Relaxed structures: KCN4HO5

One point defect at a time was put into KCN4HO5: N vacancy (site 3 of 4); C interstitial. The perfect cell has 24 atoms. Its lattice was held, and the atoms relaxed.

KCN4HO5 (Cc), relaxed in r2SCAN (VASP):
{"group": "Cc", "cell": {"a": 13.629, "b": 6.119, "c": 9.479, "beta": 133.38}, "sites": [["C", "4a", 0.2827, 0.285, 0.5665], ["H", "4a", 0.0753, 0.3773, 0.3648], ["K", "4a", 0.0025, 0.0526, 0.0021], ["N", "4a", 0.168, 0.4094, 0.413], ["N", "4a", 0.1728, 0.3905, 0.8547], ["N", "4a", 0.2323, 0.101, 0.5784], ["N", "4a", 0.3187, 0.0301, 0.2303], ["O", "4a", 0.0675, 0.2825, 0.7587], ["O", "4a", 0.2679, 0.207, 0.2234], ["O", "4a", 0.2759, 0.3325, 0.8948], ["O", "4a", 0.399, 0.344, 0.6584], ["O", "4a", 0.4396, 0.0138, 0.8744]]}

KCN4HO5 (Cc), relaxed in PBEsol (GPAW):
{"group": "Cc", "cell": {"a": 13.697, "b": 6.034, "c": 9.86, "beta": 133.79}, "sites": [["C", "4a", 0.4656, 0.0337, 0.9318], ["H", "4a", 0.463, 0.12, 0.1401], ["K", "4a", 0.2498, 0.2955, 0.5007], ["N", "4a", 0.0041, 0.3433, 0.585], ["N", "4a", 0.0688, 0.1435, 0.6453], ["N", "4a", 0.3366, 0.2794, 0.268], ["N", "4a", 0.3968, 0.1453, 0.4147], ["O", "4a", 0.0652, 0.0407, 0.7497], ["O", "4a", 0.1261, 0.0817, 0.5971], ["O", "4a", 0.2917, 0.456, 0.275], ["O", "4a", 0.3202, 0.2367, 0.1299], ["O", "4a", 0.4949, 0.0883, 0.8435]]}

KCN4HO5 (Cc), relaxed in vdW-DF2 (VASP):
{"group": "Cc", "cell": {"a": 13.808, "b": 6.215, "c": 9.541, "beta": 133.47}, "sites": [["C", "4a", 0.2828, 0.283, 0.4986], ["H", "4a", 0.0762, 0.3751, 0.2904], ["K", "4a", 0.0035, 0.053, 0.5014], ["N", "4a", 0.1674, 0.4056, 0.4259], ["N", "4a", 0.172, 0.3913, 0.9915], ["N", "4a", 0.2327, 0.0997, 0.3872], ["N", "4a", 0.3193, 0.0324, 0.9066], ["O", "4a", 0.0661, 0.2842, 0.8772], ["O", "4a", 0.2673, 0.2092, 0.8111], ["O", "4a", 0.2754, 0.3308, 0.1558], ["O", "4a", 0.3985, 0.3434, 0.636], ["O", "4a", 0.4412, 0.0092, 0.5034]]}

A neutral N vacancy (site 3 of 4) in KCN4HO5 (Cc), 24-atom cell, spin-polarized, relaxed in r2SCAN (VASP):
23
Lattice="0 -6.1185 0 -6.8131 3.0593 -0.1279 -0.1739 3.0593 -6.894" pbc="T T T"
C -3.587 4.325 -6.483
N -4.358 -0.67 -6.386
O -2.611 -2.168 -5.843
O -4.736 1.264 -5.452
N -4.115 0.17 -5.382
O -0.657 1.463 -4.976
O -6.661 3.678 -4.506
H -1.476 -0.596 -4.443
O -3.371 -0.074 -4.402
N -0.489 -0.619 -4.159
K -3.397 2.725 -3.484
C -6.857 1.767 -3.149
N -0.844 -2.39 -2.876
O -5.86 2.148 -2.527
O -1.374 -4.208 -1.795
N -0.689 -3.147 -1.8
O -4.317 -1.332 -1.776
N -3.523 -0.693 -1.071
H -4.909 0.739 -1.013
O -6.781 0.197 -0.942
O -2.397 -1.073 -0.755
N -3.962 0.532 -0.673
K -6.762 -2.69 -0.142

A neutral N vacancy (site 3 of 4) in KCN4HO5 (Cc), 24-atom cell, spin-polarized, relaxed in PBEsol (GPAW):
23
Lattice="0 -6.0336 0 -6.8485 3.0168 0.0326 -0.0082 3.0168 -7.1186" pbc="T T T"
K -0.049 -2.771 -7.071
C -3.453 4.293 -6.648
N -4.241 -0.626 -6.527
O -2.502 -2.139 -5.98
N -4.005 0.212 -5.521
O -4.705 1.253 -5.534
O -0.394 1.414 -5.054
O -3.185 0.017 -4.597
H -1.394 -0.566 -4.464
O -6.544 3.583 -4.317
N -0.415 -0.596 -4.1
K -3.372 2.732 -3.582
C -6.82 1.669 -2.988
N -0.848 -2.379 -2.858
O -5.76 1.959 -2.407
O -4.24 -1.156 -1.943
O -1.388 -4.231 -1.846
N -0.691 -3.186 -1.812
N -3.517 -0.62 -1.099
H -4.829 0.914 -1.135
O -6.803 0.077 -0.807
O -2.468 -1.085 -0.67
N -3.955 0.591 -0.657

A neutral N vacancy (site 3 of 4) in KCN4HO5 (Cc), 24-atom cell, spin-polarized, relaxed in vdW-DF2 (VASP):
23
Lattice="0 -6.2151 0 -6.9305 3.1075 -0.1449 -0.194 3.1075 -6.9011" pbc="T T T"
K -7.063 0.398 -7.038
C -3.67 4.382 -6.49
N -4.448 -0.7 -6.383
O -2.693 -2.226 -5.844
N -4.203 0.149 -5.357
O -4.825 1.266 -5.434
O -0.734 1.522 -5.006
O -6.8 3.777 -4.558
H -1.489 -0.598 -4.456
O -3.459 -0.105 -4.35
N -0.487 -0.646 -4.227
K -3.457 2.755 -3.466
C -6.979 1.807 -3.187
N -0.845 -2.417 -2.895
O -5.991 2.216 -2.551
O -1.382 -4.27 -1.803
N -0.69 -3.187 -1.801
O -4.416 -1.377 -1.781
N -3.589 -0.712 -1.101
H -4.976 0.742 -1.028
O -6.899 0.212 -0.935
O -2.44 -1.094 -0.803
N -4.015 0.553 -0.718
